Relaxed structures from a DFT study of interstitial H in amorphous In-Ga oxide (In:Ga = 1:1)

They can include metastable forms and reference structures, such as a clean host or a free molecule. Learned potentials proposed many of the starting structures, and made any amorphous part.

A periodic cell (Ga36HIn36O108, charge +1), relaxed in r2SCAN:
181
Lattice="13.1988 0 0 0 13.1988 0 0 0 13.1988" pbc="T T T"
O 6.385 3.542 0.098
Ga 7.424 12.275 0.107
In 6.975 7.595 0.249
In 4.816 10.067 0.233
In 12.337 9.573 0.304
Ga 5.101 4.806 0.45
Ga 6.06 1.702 0.473
O 8.956 6.854 0.532
Ga 10.451 12.985 0.491
O 0.707 3.818 0.569
O 2.464 6.178 0.594
O 2.932 9.084 0.679
O 1.306 11.803 0.985
In 8.882 3.065 1.29
O 6.539 9.313 1.327
O 11.569 11.684 1.294
O 12.81 1.184 1.372
O 5.775 6.185 1.536
O 3.92 11.329 1.539
O 10.918 3.562 1.604
O 10.632 9.13 1.605
O 4.836 0.977 1.67
O 3.922 4 1.748
O 9.917 1.03 1.777
In 12.602 4.835 1.761
O 11.96 6.765 1.75
Ga 10.164 7.358 1.793
Ga 13.112 12.624 1.829
Ga 2.272 10.368 1.863
O 7.153 12.246 1.929
O 0.389 9.343 2.024
O 7.272 2.023 2.132
Ga 11.561 2.056 2.477
Ga 4.049 2.32 2.595
In 3.006 5.797 2.581
Ga 13.163 7.768 2.835
In 5.205 12.274 2.83
O 8.211 4.384 2.866
Ga 6.882 9.441 3.108
In 10.512 10.538 3.097
O 1.099 6.369 3.221
In 8.318 0.394 3.251
O 2.471 1.69 3.337
O 12.933 3.474 3.327
Ga 5.876 6.382 3.412
O 9.831 6.929 3.546
O 4.194 7.131 3.647
O 13.027 12.589 3.625
Ga 6.909 3.195 3.672
O 2.379 10.219 3.694
O 7.05 7.717 3.785
Ga 1.406 3.052 3.913
O 5.46 10.278 3.858
O 5.162 2.611 4.036
O 8.559 9.867 3.995
O 9.91 12.307 4.027
Ga 9.225 5.261 4.071
O 11.264 1.581 4.228
O 2.585 4.436 4.213
H 11.569 7.073 4.429
O 4.424 13.037 4.547
O 8.1 2.07 4.616
O 6.12 4.921 4.562
O 12.439 7.498 4.571
O 11.929 10.172 4.576
In 3.939 9.045 4.678
In 0.688 10.962 4.652
O 7.116 12.582 4.701
Ga 11.504 13.013 4.722
O 10.556 4.504 5.049
In 8.701 7.959 5.141
In 2.729 0.768 5.305
In 12.103 3.108 5.429
In 1.301 6.257 5.441
In 4.283 3.851 5.495
O 0.895 2.306 5.572
O 8.443 5.936 5.696
O 2.377 8.078 5.671
In 8.083 11.08 5.744
O 1.733 12.328 5.84
Ga 5.69 12.979 5.894
O 13.195 4.772 6.337
In 12.112 8.929 6.311
O 12.144 12.645 6.325
Ga 7.802 1.95 6.426
Ga 6.868 5.317 6.52
O 10.228 8.205 6.51
O 3.326 2.271 6.648
O 5.529 6.841 6.623
O 4.858 9.567 6.618
O 6.087 1.405 6.694
Ga 9.763 4.384 6.736
O 2.855 5.165 6.675
O 0.673 10.092 6.662
O 7.696 9.034 6.764
O 8.084 3.695 6.878
O 10.955 2.962 7.193
O 5.449 4.282 7.159
O 0.28 7.436 7.152
O 6.54 11.704 7.184
O 4.159 12.731 7.191
In 1.613 3.449 7.312
Ga 6.058 8.413 7.42
Ga 1.854 8.732 7.376
O 9.415 11.344 7.355
Ga 1.523 11.617 7.477
O 8.804 0.932 7.594
Ga 4.08 6.182 7.626
Ga 4.694 11.041 7.754
In 12.354 5.914 8.035
O 2.85 10.432 8.051
In 11.472 11.936 8.076
O 10.321 5.448 8.16
In 9.411 9.31 8.165
In 4.632 1.281 8.254
O 2.992 7.542 8.336
O 11.575 9.812 8.316
Ga 10.21 1.846 8.417
O 7.224 5.636 8.435
In 7.912 12.451 8.673
O 0.903 4.904 8.871
O 0.683 12.327 8.9
O 1.079 2.254 9.025
Ga 5.82 4.286 9.019
O 11.395 0.604 9.07
Ga 8.818 6.11 9.1
O 4.394 3.043 9.243
O 5.946 8.257 9.269
O 4.522 5.623 9.368
O 1.172 9.052 9.444
O 6.286 0.404 9.645
O 9.391 7.778 9.571
In 1.591 6.873 9.733
O 8.237 10.528 9.673
O 4.924 10.845 9.675
Ga 1.431 0.582 9.778
O 3.297 0.575 9.892
O 9.52 2.647 9.919
O 12.597 7.075 9.925
In 2.973 9.858 10.144
In 12.493 9.564 10.225
Ga 0.727 3.67 10.262
O 11.105 11.418 10.386
O 6.738 3.474 10.451
O 8.928 13.118 10.453
In 6.586 9.709 10.644
Ga 10.763 0.038 10.697
In 7.748 1.625 10.792
In 4.968 6.997 10.777
O 8.841 5.484 10.865
In 4.784 12.658 10.997
O 12.356 3.197 11.132
In 3.888 2.643 11.162
In 10.435 3.989 11.244
O 2.953 7.814 11.184
O 1.095 5.479 11.391
In 9.504 10.483 11.422
O 0.923 0.301 11.601
O 1.85 2.945 11.613
Ga 12.741 6.495 11.706
In 9.664 7.324 11.717
O 3.095 11.286 11.693
Ga 7.419 4.494 11.836
O 11.055 8.994 11.799
O 0.209 10.517 11.939
O 8.158 8.878 11.953
O 6.332 5.999 12.119
O 5.423 8.598 12.076
O 4.908 1.222 12.178
O 3.902 4.532 12.221
O 11.174 5.781 12.183
O 6.148 11.4 12.236
O 11.245 0.722 12.315
Ga 1.414 11.844 12.293
O 8.861 3.427 12.487
In 0.021 1.971 12.644
O 0.311 7.848 12.685
O 7.493 0.864 12.801
Ga 2.089 4.599 12.766
Ga 2.146 7.769 12.919
O 9.189 11.753 13.07

A periodic cell (Ga36HIn36O108, charge +1), relaxed in HSE06:
181
Lattice="13.1988 0 0 0 13.1988 0 0 0 13.1988" pbc="T T T"
O 6.369 3.536 0.088
Ga 7.413 12.287 0.099
In 6.99 7.585 0.24
In 12.347 9.563 0.296
In 4.843 10.043 0.257
Ga 6.042 1.704 0.464
Ga 5.097 4.796 0.469
O 8.975 6.885 0.521
Ga 10.452 12.973 0.486
O 0.692 3.814 0.552
O 2.443 6.176 0.614
O 2.945 9.085 0.662
O 1.307 11.797 0.978
In 8.882 3.05 1.305
O 6.554 9.288 1.332
O 11.571 11.678 1.282
O 12.803 1.176 1.355
O 5.804 6.176 1.531
O 3.925 11.313 1.529
O 10.913 3.54 1.621
O 10.673 9.116 1.626
O 4.828 0.998 1.679
O 9.913 1.02 1.768
O 3.93 4.017 1.781
In 12.583 4.795 1.752
O 11.976 6.726 1.764
Ga 10.185 7.348 1.791
Ga 13.11 12.616 1.815
Ga 2.27 10.355 1.851
O 7.126 12.263 1.922
O 0.406 9.312 1.994
O 7.277 2.016 2.131
Ga 11.556 2.029 2.472
Ga 4.052 2.334 2.618
In 2.999 5.802 2.6
Ga 13.168 7.757 2.838
In 5.183 12.276 2.814
O 8.224 4.358 2.888
Ga 6.881 9.433 3.114
In 10.524 10.524 3.106
In 8.31 0.37 3.252
O 12.954 3.48 3.329
O 1.136 6.413 3.286
O 2.486 1.7 3.381
Ga 5.882 6.381 3.408
O 9.819 6.922 3.536
O 4.206 7.141 3.624
O 13.039 12.587 3.608
Ga 6.919 3.178 3.678
O 2.371 10.214 3.684
O 7.047 7.718 3.798
O 5.448 10.268 3.838
Ga 1.414 3.058 3.947
O 8.556 9.866 4.005
O 9.939 12.312 3.966
O 5.17 2.624 4.05
Ga 9.223 5.261 4.082
O 11.293 1.581 4.228
O 2.603 4.433 4.224
H 11.53 7.108 4.395
O 12.399 7.52 4.547
O 4.451 13.033 4.546
O 8.087 2.032 4.617
O 6.123 4.928 4.565
O 11.958 10.184 4.56
In 3.934 9.044 4.668
In 0.703 10.983 4.652
O 7.146 12.558 4.728
Ga 11.514 13.008 4.698
O 10.55 4.497 5.053
In 8.699 7.956 5.138
In 2.765 0.759 5.321
In 12.102 3.122 5.427
In 4.287 3.852 5.506
In 1.316 6.266 5.465
O 0.881 2.33 5.597
O 8.443 5.946 5.695
O 2.404 8.073 5.687
In 8.045 11.036 5.772
O 1.729 12.347 5.847
Ga 5.708 12.972 5.899
O -0.001 4.789 6.341
In 12.115 8.944 6.291
O 12.12 12.61 6.305
Ga 7.804 1.942 6.428
Ga 6.867 5.318 6.515
O 10.219 8.275 6.483
O 5.523 6.836 6.65
O 4.859 9.576 6.615
O 0.682 10.092 6.65
O 6.095 1.391 6.707
O 3.323 2.273 6.65
Ga 9.769 4.377 6.739
O 2.855 5.156 6.688
O 8.09 3.693 6.843
O 7.687 9.024 6.769
O 0.268 7.451 7.129
O 10.947 2.951 7.191
O 5.453 4.282 7.161
O 6.532 11.698 7.202
O 4.167 12.734 7.188
In 1.606 3.452 7.315
Ga 6.045 8.415 7.423
Ga 1.856 8.732 7.373
O 9.385 11.339 7.362
Ga 1.514 11.614 7.476
O 8.79 0.941 7.617
Ga 4.075 6.172 7.642
Ga 4.683 11.041 7.759
In 12.371 5.921 8.031
In 11.423 11.937 8.045
O 10.337 5.463 8.135
O 2.841 10.427 8.052
In 9.411 9.312 8.168
In 4.637 1.278 8.258
O 2.966 7.522 8.341
O 11.572 9.833 8.309
Ga 10.204 1.848 8.428
O 7.246 5.618 8.425
In 7.899 12.448 8.681
O 0.897 4.904 8.876
O 0.705 12.341 8.899
O 1.081 2.263 9.025
Ga 5.839 4.289 9.021
O 11.37 0.577 9.057
Ga 8.834 6.104 9.092
O 4.44 3.028 9.267
O 5.939 8.27 9.273
O 4.547 5.627 9.378
O 1.163 9.062 9.463
O 9.391 7.777 9.554
O 6.276 0.393 9.652
In 1.586 6.887 9.748
O 8.228 10.53 9.685
O 4.908 10.843 9.68
Ga 1.441 0.591 9.775
O 3.303 0.587 9.885
O 9.537 2.638 9.945
O 12.61 7.067 9.908
In 2.958 9.87 10.144
In 12.486 9.605 10.22
Ga 0.718 3.672 10.262
O 6.779 3.478 10.445
O 11.073 11.407 10.387
O 8.913 13.131 10.438
In 6.578 9.717 10.645
Ga 10.745 0.025 10.691
In 7.734 1.619 10.775
In 4.98 7.012 10.773
O 8.855 5.487 10.856
In 4.767 12.659 11.001
O 12.352 3.207 11.145
In 3.878 2.646 11.167
O 2.963 7.817 11.183
In 10.431 3.991 11.262
O 1.097 5.493 11.392
In 9.496 10.469 11.43
O 0.927 0.317 11.599
O 1.847 2.957 11.603
Ga 12.741 6.508 11.692
In 9.666 7.325 11.701
O 3.063 11.306 11.659
Ga 7.423 4.498 11.841
O 11.057 8.992 11.79
O 8.16 8.87 11.937
O 0.179 10.541 11.94
O 6.34 6.005 12.107
O 5.437 8.601 12.077
O 4.878 1.218 12.18
O 11.177 5.794 12.157
O 6.13 11.401 12.245
O 11.241 0.7 12.304
O 3.891 4.513 12.253
Ga 1.4 11.854 12.287
O 8.87 3.48 12.528
In 0.02 1.968 12.633
O 0.32 7.855 12.665
O 7.467 0.87 12.781
Ga 2.078 4.606 12.767
Ga 2.151 7.763 12.919
O 9.173 11.761 13.055

A periodic cell (Ga36In36O108), relaxed in r2SCAN:
180
Lattice="13.1988 0 0 0 13.1988 0 0 0 13.1988" pbc="T T T"
O 6.37 3.527 0.084
Ga 7.42 12.263 0.095
In 6.96 7.571 0.233
In 4.81 10.045 0.233
In 12.33 9.51 0.309
Ga 5.083 4.796 0.43
Ga 6.063 1.692 0.467
O 2.617 6.152 0.511
O 8.932 6.832 0.497
Ga 10.448 12.983 0.486
O 0.702 3.823 0.551
O 2.925 9.066 0.662
O 1.305 11.786 0.98
In 8.914 3.061 1.298
O 6.523 9.276 1.337
O 11.556 11.682 1.289
O 12.816 1.165 1.362
O 5.799 6.155 1.529
O 10.558 9.153 1.55
O 3.905 11.303 1.537
O 10.948 3.582 1.607
O 4.837 0.965 1.665
O 3.925 3.981 1.75
O 9.917 1.034 1.765
In 12.663 4.886 1.813
O 11.891 6.801 1.754
Ga 10.122 7.368 1.772
Ga 13.104 12.602 1.82
Ga 2.248 10.328 1.856
O 7.143 12.237 1.917
O 0.38 9.317 2.016
O 7.274 2.017 2.118
Ga 11.597 2.075 2.476
In 2.972 5.763 2.545
Ga 4.056 2.304 2.596
In 5.194 12.259 2.818
O 8.22 4.36 2.87
O 0.973 6.157 2.902
Ga 13.147 7.73 2.875
Ga 6.863 9.421 3.119
In 10.484 10.525 3.07
In 8.314 0.386 3.239
O 2.474 1.698 3.345
O 12.934 3.423 3.327
Ga 5.849 6.372 3.402
O 9.693 6.946 3.489
O 4.152 7.112 3.595
O 13.032 12.542 3.616
Ga 6.91 3.188 3.663
O 2.374 10.15 3.686
Ga 1.408 3.054 3.93
O 6.957 7.732 3.876
O 5.442 10.281 3.85
O 5.162 2.609 4.037
O 8.542 9.849 3.988
O 9.893 12.295 4.015
Ga 9.248 5.261 4.053
O 11.266 1.549 4.211
O 2.555 4.466 4.237
O 4.416 13.037 4.533
O 8.087 2.05 4.611
O 6.112 4.916 4.554
O 11.863 10.169 4.577
In 0.661 10.872 4.619
O 12.945 7.601 4.671
In 3.955 9.015 4.676
O 7.11 12.56 4.686
Ga 11.505 12.979 4.7
O 10.549 4.459 5.029
In 8.714 7.935 5.136
In 2.704 0.738 5.303
In 12.098 3.071 5.427
In 1.254 6.286 5.449
In 4.272 3.851 5.496
O 0.897 2.28 5.576
O 8.457 5.905 5.7
In 8.089 11.066 5.734
O 2.518 7.99 5.759
O 1.725 12.27 5.794
Ga 5.686 12.957 5.877
In 12.152 8.803 6.233
O 13.186 4.74 6.345
O 12.134 12.683 6.322
Ga 7.798 1.931 6.422
Ga 6.869 5.293 6.509
O 10.246 8.162 6.508
O 3.322 2.248 6.635
O 5.529 6.815 6.628
O 4.889 9.552 6.616
O 0.678 10.039 6.638
O 6.089 1.373 6.689
Ga 9.76 4.371 6.716
O 2.854 5.15 6.698
O 7.718 9.012 6.765
O 8.091 3.667 6.882
O 5.479 4.222 7.139
O 10.955 2.946 7.193
O 6.545 11.688 7.174
O 4.155 12.704 7.176
In 1.611 3.437 7.309
O 0.345 7.389 7.281
O 9.421 11.326 7.344
Ga 6.079 8.388 7.413
Ga 1.878 8.712 7.384
Ga 1.515 11.577 7.44
O 8.801 0.91 7.588
Ga 4.055 6.207 7.622
Ga 4.7 11.019 7.746
In 12.344 5.871 8.046
O 2.853 10.414 8.04
In 11.487 11.902 8.049
In 9.445 9.286 8.15
In 4.628 1.258 8.236
O 10.314 5.418 8.159
O 11.592 9.785 8.296
Ga 10.211 1.821 8.407
O 7.219 5.616 8.422
O 3.028 7.565 8.4
In 7.918 12.424 8.664
O 0.895 4.872 8.874
O 0.681 12.301 8.864
O 1.075 2.222 9.013
Ga 5.812 4.261 9
O 11.391 0.57 9.056
Ga 8.81 6.087 9.092
O 4.387 3.014 9.232
O 4.526 5.601 9.345
O 5.963 8.233 9.264
O 1.166 9.055 9.459
O 6.282 0.377 9.635
O 9.386 7.754 9.561
In 1.556 6.87 9.71
O 8.247 10.505 9.665
O 4.927 10.821 9.667
Ga 1.42 0.548 9.764
O 3.291 0.547 9.881
O 9.523 2.615 9.915
O 12.579 7.049 9.944
In 2.978 9.829 10.138
In 12.483 9.546 10.218
Ga 0.722 3.637 10.255
O 6.739 3.45 10.433
O 11.105 11.393 10.386
O 8.925 13.095 10.445
In 6.594 9.688 10.636
Ga 10.762 0.014 10.686
In 7.745 1.602 10.778
In 4.951 6.983 10.754
O 8.822 5.46 10.857
In 4.781 12.628 10.989
In 3.875 2.586 11.145
O 12.346 3.173 11.117
In 10.424 3.966 11.241
O 2.948 7.799 11.169
O 1.1 5.453 11.378
In 9.507 10.462 11.425
O 0.906 0.267 11.585
O 1.835 2.901 11.602
Ga 12.741 6.452 11.716
In 9.659 7.3 11.702
O 3.087 11.266 11.682
Ga 7.402 4.469 11.831
O 11.052 8.964 11.792
O 8.154 8.866 11.945
O 0.199 10.477 11.95
O 6.301 5.973 12.105
O 5.417 8.582 12.065
O 4.903 1.182 12.177
O 3.905 4.449 12.198
O 11.159 5.756 12.165
O 6.145 11.376 12.233
O 11.239 0.711 12.302
Ga 1.401 11.812 12.287
O 8.851 3.411 12.489
In 0.02 1.964 12.641
Ga 2.097 4.57 12.746
O 0.321 7.79 12.706
O 7.487 0.848 12.786
Ga 2.159 7.737 12.904
O 9.185 11.748 13.06

A periodic cell (Ga36HIn36O108, charge -1), relaxed in r2SCAN:
181
Lattice="13.1988 0 0 0 13.1988 0 0 0 13.1988" pbc="T T T"
O 6.279 3.486 0.073
Ga 7.463 12.236 0.101
In 12.368 9.651 0.178
In 7.024 7.545 0.263
In 4.873 10.036 0.252
Ga 10.499 12.921 0.335
O 0.624 3.876 0.43
Ga 6.038 1.651 0.516
Ga 5.061 4.764 0.531
O 2.363 6.193 0.638
O 9.05 6.953 0.625
O 3.018 9.039 0.685
O 11.844 11.722 0.785
O 11.137 3.163 0.884
O 1.56 11.88 1.016
O 13.088 1.126 1.29
In 9.008 2.811 1.267
In 12.274 4.984 1.253
O 6.565 9.236 1.374
O 5.848 6.128 1.536
O 9.766 0.836 1.596
O 4.786 0.946 1.731
O 4.045 11.175 1.701
Ga 0.003 12.542 1.698
O 3.871 4.04 1.821
O 12.055 7.003 1.754
O 10.697 9.342 1.847
O 0.547 9.445 1.793
Ga 10.247 7.562 1.882
Ga 2.323 10.316 1.886
O 7.105 12.187 1.899
O 7.244 1.951 2.119
Ga 11.987 2.247 2.25
H 10.695 4.971 2.347
Ga 4.019 2.338 2.61
In 2.849 5.893 2.627
O 8.358 4.186 2.837
Ga 13.184 8.03 2.855
In 5.246 12.276 2.911
O 12.946 3.693 3.018
Ga 6.941 9.316 3.13
In 8.336 0.271 3.17
O 2.397 1.81 3.325
Ga 5.882 6.302 3.411
O 1.103 6.734 3.496
O 12.966 12.32 3.485
Ga 9.745 5.114 3.628
O 9.814 6.975 3.581
O 4.217 7.11 3.619
Ga 6.976 3.139 3.662
In 10.625 10.278 3.685
O 11.333 1.621 3.79
Ga 1.278 3.202 3.837
O 2.411 10.155 3.75
O 9.954 12.252 3.758
O 7.029 7.626 3.866
O 5.169 2.551 4.047
O 8.545 9.753 4.141
O 5.642 10.212 4.064
O 2.508 4.521 4.226
O 12.489 9.025 4.264
Ga 11.479 13.054 4.433
O 6.146 4.844 4.549
O 8.052 1.915 4.629
O 6.978 12.533 4.625
O 4.237 12.928 4.623
In 3.996 8.985 4.716
In 0.657 10.815 4.694
O 10.551 4.312 5.045
In 2.502 0.781 5.204
In 8.724 7.777 5.213
O 0.789 2.31 5.431
In 11.891 2.709 5.54
In 4.282 3.796 5.489
In 1.391 6.229 5.543
O 11.652 11.072 5.481
In 7.541 10.794 5.733
O 2.532 8.012 5.806
Ga 5.615 13.044 5.807
O 8.47 5.865 5.875
O 1.362 12.461 5.886
O 11.526 0.564 6.113
O 0.003 4.698 6.293
Ga 7.743 1.894 6.435
O 10.262 8.365 6.494
In 12.163 9.064 6.482
O 3.236 2.203 6.595
Ga 6.867 5.259 6.559
O 5.975 1.38 6.711
Ga 9.651 4.472 6.655
O 2.886 5.064 6.686
O 5.48 6.755 6.67
O 4.94 9.548 6.661
O 0.824 10.101 6.725
O 7.641 8.893 6.847
O 8.038 3.609 6.918
O 0.205 7.4 7.055
In 1.534 3.392 7.244
O 5.437 4.226 7.174
O 9.074 11.32 7.19
O 6.301 11.819 7.175
O 10.917 3.102 7.344
In 11.053 12.135 7.286
Ga 1.913 8.705 7.435
O 3.737 12.589 7.379
Ga 6.008 8.29 7.506
Ga 1.864 11.702 7.481
O 8.736 0.915 7.633
Ga 4.057 6.069 7.696
Ga 4.677 10.986 7.841
In 12.333 5.763 7.956
O 10.27 5.538 8.067
In 9.393 9.339 8.178
O 2.921 10.265 8.155
In 4.496 1.213 8.253
O 11.491 10.222 8.261
Ga 10.189 1.834 8.405
O 2.938 7.408 8.388
O 7.227 5.577 8.512
In 7.838 12.419 8.671
O 0.967 4.828 8.806
O 11.272 0.384 8.879
O 1.077 2.154 8.979
Ga 5.858 4.23 9.034
O 0.926 12.155 9.028
Ga 8.846 6.098 9.13
O 4.433 2.982 9.256
O 5.877 8.191 9.337
O 4.543 5.541 9.425
O 1.101 9.023 9.41
O 6.253 0.384 9.631
O 9.348 7.796 9.596
In 1.483 6.867 9.738
O 8.251 10.498 9.681
O 4.975 10.821 9.723
Ga 1.485 0.556 9.838
O 12.507 6.799 9.835
In 12.832 10.476 9.905
O 3.331 0.577 9.976
O 9.58 2.531 9.995
Ga 0.782 3.641 10.202
In 2.925 9.817 10.262
O 8.885 13.052 10.42
O 6.767 3.428 10.47
Ga 10.724 0 10.593
In 6.598 9.644 10.67
In 7.772 1.583 10.799
In 4.925 6.927 10.845
O 11.19 11.43 10.785
O 8.986 5.434 10.9
O 12.379 3.175 10.991
In 4.845 12.64 11.033
In 3.945 2.664 11.198
O 2.927 7.815 11.193
In 10.471 3.865 11.377
O 1.103 5.494 11.353
In 9.544 10.354 11.463
O 0.945 0.299 11.623
O 1.897 2.958 11.552
Ga 12.71 6.519 11.642
In 9.691 7.271 11.779
O 0.524 10.504 11.834
O 3.238 11.284 11.76
Ga 7.406 4.443 11.875
O 8.128 8.805 11.955
O 11.002 8.89 11.972
O 6.423 5.99 12.093
O 5.427 8.534 12.117
O 11.177 0.822 12.176
O 4.849 1.188 12.247
O 6.184 11.342 12.249
O 3.897 4.601 12.254
O 11.317 5.652 12.423
Ga 1.575 11.906 12.36
O 8.794 3.376 12.509
In 13.136 1.988 12.573
O 0.31 7.86 12.599
Ga 2.058 4.624 12.735
O 7.432 0.816 12.772
Ga 2.108 7.798 12.935
O 9.185 11.693 13.021

A periodic cell (Ga36HIn36O108, charge -1), relaxed in HSE06:
181
Lattice="13.1988 0 0 0 13.1988 0 0 0 13.1988" pbc="T T T"
O 6.258 3.484 0.074
Ga 7.438 12.248 0.087
In 12.372 9.651 0.17
In 7.035 7.531 0.263
In 4.905 10.005 0.282
Ga 10.474 12.909 0.338
O 0.603 3.87 0.406
Ga 6.017 1.653 0.516
Ga 5.043 4.753 0.556
O 2.364 6.189 0.646
O 9.054 6.965 0.625
O 3.029 9.037 0.669
O 11.811 11.71 0.795
O 11.136 3.144 0.921
O 1.526 11.866 0.984
In 12.262 4.971 1.234
O 13.091 1.114 1.27
In 9.015 2.794 1.291
O 6.58 9.207 1.385
O 5.864 6.114 1.541
O 9.714 0.807 1.591
O 4.016 11.207 1.63
O 4.766 0.974 1.74
Ga 13.181 12.531 1.682
O 12.057 6.977 1.775
O 0.545 9.426 1.768
O 3.864 4.055 1.856
Ga 10.252 7.544 1.893
O 10.702 9.319 1.876
Ga 2.313 10.317 1.851
O 7.056 12.206 1.883
O 7.232 1.956 2.118
Ga 12.044 2.256 2.259
H 10.691 4.972 2.334
Ga 4.01 2.353 2.638
In 2.837 5.898 2.638
O 8.386 4.148 2.869
Ga 13.182 8.031 2.852
In 5.197 12.262 2.887
O 12.984 3.702 3.004
In 8.3 0.248 3.162
Ga 6.915 9.316 3.153
O 2.396 1.836 3.377
Ga 5.882 6.303 3.417
O 1.117 6.76 3.513
O 12.945 12.293 3.465
Ga 9.766 5.095 3.639
O 9.793 6.953 3.585
O 4.215 7.106 3.608
Ga 6.978 3.128 3.671
O 2.399 10.161 3.715
In 10.619 10.277 3.682
O 11.374 1.6 3.778
O 9.932 12.241 3.758
Ga 1.276 3.228 3.892
O 7.012 7.636 3.898
O 5.55 10.208 3.968
O 5.162 2.586 4.062
O 8.53 9.753 4.151
O 2.51 4.543 4.252
O 12.499 9.043 4.254
Ga 11.465 13.03 4.418
O 8.021 1.872 4.63
O 6.164 4.854 4.558
O 6.991 12.48 4.639
O 4.259 12.949 4.609
In 3.973 8.987 4.691
In 0.666 10.825 4.676
O 10.573 4.292 5.053
In 2.536 0.795 5.223
In 8.724 7.774 5.216
O 0.762 2.342 5.472
In 4.292 3.815 5.512
O 11.641 11.076 5.469
In 11.862 2.65 5.557
In 1.41 6.248 5.553
O 2.542 8.021 5.809
In 7.643 10.824 5.769
Ga 5.627 13.005 5.81
O 8.492 5.882 5.917
O 1.397 12.466 5.857
O 11.512 0.538 6.098
O 0.037 4.761 6.314
Ga 7.731 1.886 6.437
O 10.262 8.409 6.473
In 12.167 9.084 6.458
O 3.229 2.223 6.605
Ga 6.887 5.252 6.572
O 4.946 9.548 6.638
O 5.974 1.345 6.712
Ga 9.671 4.469 6.66
O 2.908 5.073 6.703
O 5.503 6.748 6.706
O 0.833 10.118 6.698
O 8.053 3.605 6.877
O 7.659 8.915 6.85
O 0.21 7.447 7.055
O 5.461 4.213 7.185
O 9.107 11.333 7.232
O 6.33 11.794 7.182
O 10.895 3.068 7.342
In 1.528 3.425 7.251
In 11.078 12.131 7.295
Ga 1.903 8.713 7.433
O 3.769 12.59 7.356
Ga 6.022 8.309 7.49
Ga 1.871 11.701 7.458
O 8.705 0.921 7.657
Ga 4.069 6.081 7.715
Ga 4.687 10.979 7.826
In 12.363 5.809 7.96
O 10.312 5.526 8.07
O 2.925 10.273 8.132
In 4.505 1.219 8.249
In 9.413 9.339 8.186
O 11.518 10.225 8.243
Ga 10.162 1.826 8.428
O 2.928 7.409 8.389
O 7.263 5.55 8.521
In 7.834 12.413 8.688
O 0.962 4.836 8.824
O 11.248 0.375 8.882
O 1.064 2.168 8.967
Ga 5.877 4.233 9.047
O 0.92 12.173 8.99
Ga 8.879 6.093 9.126
O 4.479 2.965 9.285
O 5.89 8.209 9.326
O 4.567 5.548 9.436
O 1.122 9.047 9.414
O 6.242 0.364 9.64
O 9.377 7.794 9.582
O 8.253 10.492 9.691
O 4.969 10.812 9.714
Ga 1.479 0.567 9.812
O 12.541 6.824 9.839
In 1.5 6.882 9.756
O 3.323 0.582 9.946
In 12.842 10.492 9.886
O 9.57 2.521 10.022
Ga 0.761 3.637 10.199
In 2.952 9.814 10.232
O 8.87 13.061 10.416
O 6.804 3.431 10.478
Ga 10.706 13.173 10.594
In 6.598 9.653 10.669
O 11.155 11.399 10.74
In 7.744 1.57 10.785
In 4.962 6.948 10.829
O 9.014 5.446 10.896
O 12.363 3.182 11.005
In 4.816 12.636 11.027
In 3.919 2.652 11.202
O 2.953 7.822 11.186
In 10.456 3.872 11.38
O 1.114 5.511 11.358
O 1.882 2.96 11.536
In 9.539 10.334 11.477
O 0.935 0.31 11.593
Ga 12.722 6.528 11.644
O 3.187 11.302 11.692
In 9.688 7.266 11.786
O 0.46 10.536 11.826
Ga 7.395 4.433 11.904
O 8.126 8.789 11.939
O 10.982 8.88 12.013
O 6.431 5.995 12.086
O 5.443 8.538 12.114
O 11.175 0.784 12.175
O 4.824 1.177 12.241
O 6.158 11.339 12.249
O 3.88 4.557 12.287
Ga 1.548 11.911 12.329
O 11.334 5.654 12.419
In 13.124 1.977 12.559
O 8.811 3.439 12.565
O 0.328 7.87 12.588
Ga 2.045 4.621 12.735
O 7.403 0.825 12.757
Ga 2.124 7.787 12.928
O 9.155 11.694 13.002
